Computed properties of K2Na2HfTe4 (C222)

K2Na2HfTe4 was derived from Cs2Na2HfTe4 (C222; itself a constructed crystal) by replacing Cs by K.

Method
r2SCAN: meta-GGA DFT (our DFT code), gave the structure
G0W0@r2SCAN: many-body GW (VASP), at the r2SCAN geometry
PBEsol: plane-wave DFT (our DFT code), relaxed for itself

Computing times, on virtual CPUs of a shared AMD EPYC server
Method | k-points | One run
r2SCAN (our DFT code) | 4×4×4 | 84 s on 1 CPU
PBEsol (our DFT code) | 4×4×4 | 52 s on 1 CPU
MS0 (VASP) | 4×4×4 | not given
HSE06 (our DFT code) | 2×2×2 | 61 s on 1 CPU
HISS (our DFT code) | 2×2×2 | 66 s on 1 CPU
G0W0@r2SCAN (VASP) | 2×2×2 | not given
evGW0@r2SCAN (VASP) | 2×2×2 | not given
One run is the wall time to compute the 9-atom cell from scratch, at fixed geometry with those k-points, plus any analysis of its bands, orbitals and charges, which differs between methods. Semilocal runs correct the energies, forces and stresses of HSE06 (our DFT code) and HISS (our DFT code) for a coarse k-mesh, and a single run's time leaves them out.

A machine-learned potential finds that this structure, once disturbed, distorts and gains at least 22 meV per atom. The G0W0@r2SCAN gap is rough, as its basis and k-mesh aren't fully converged. Spin-orbit coupling is left out of the properties listed below, though the crystal holds Te.

Structure
data_K2Na2HfTe4
_symmetry_space_group_name_H-M 'C222'
_symmetry_Int_Tables_number 21
_cell_length_a 7.037
_cell_length_b 14.973
_cell_length_c 7.193
_cell_angle_alpha 90
_cell_angle_beta 90
_cell_angle_gamma 90
loop_
_atom_site_label
_atom_site_fract_x
_atom_site_fract_y
_atom_site_fract_z
Na1 0 0 0
Na2 0 0.5 0.5
Te1 0.2147 0.6121 0.2149
K1 0.25 0.25 0.2119
Hf1 0 0.5 0

Stability
At 0 K, r2SCAN finds a vibration that is very soft or unstable.

Properties
Property | r2SCAN | G0W0@r2SCAN | PBEsol
Band gap (eV) | 2.30 | 3.61 | 1.84
Formation energy (eV/atom) | −1.107 | n/a | −0.861
Volume per atom (Å³) | 42.11 | n/a | 40.50
Harmonic-mean electron mass (m_e) | 1.208 | n/a | 1.097

In r2SCAN the gap is direct; the valence edge is mainly Te p; the conduction edge is mainly Hf d and K s. The self-consistent evGW0@r2SCAN in the program VASP gives a band gap of 3.80 eV. LDA in the program VASP disagrees on the volume per atom, giving 37.21 Å³.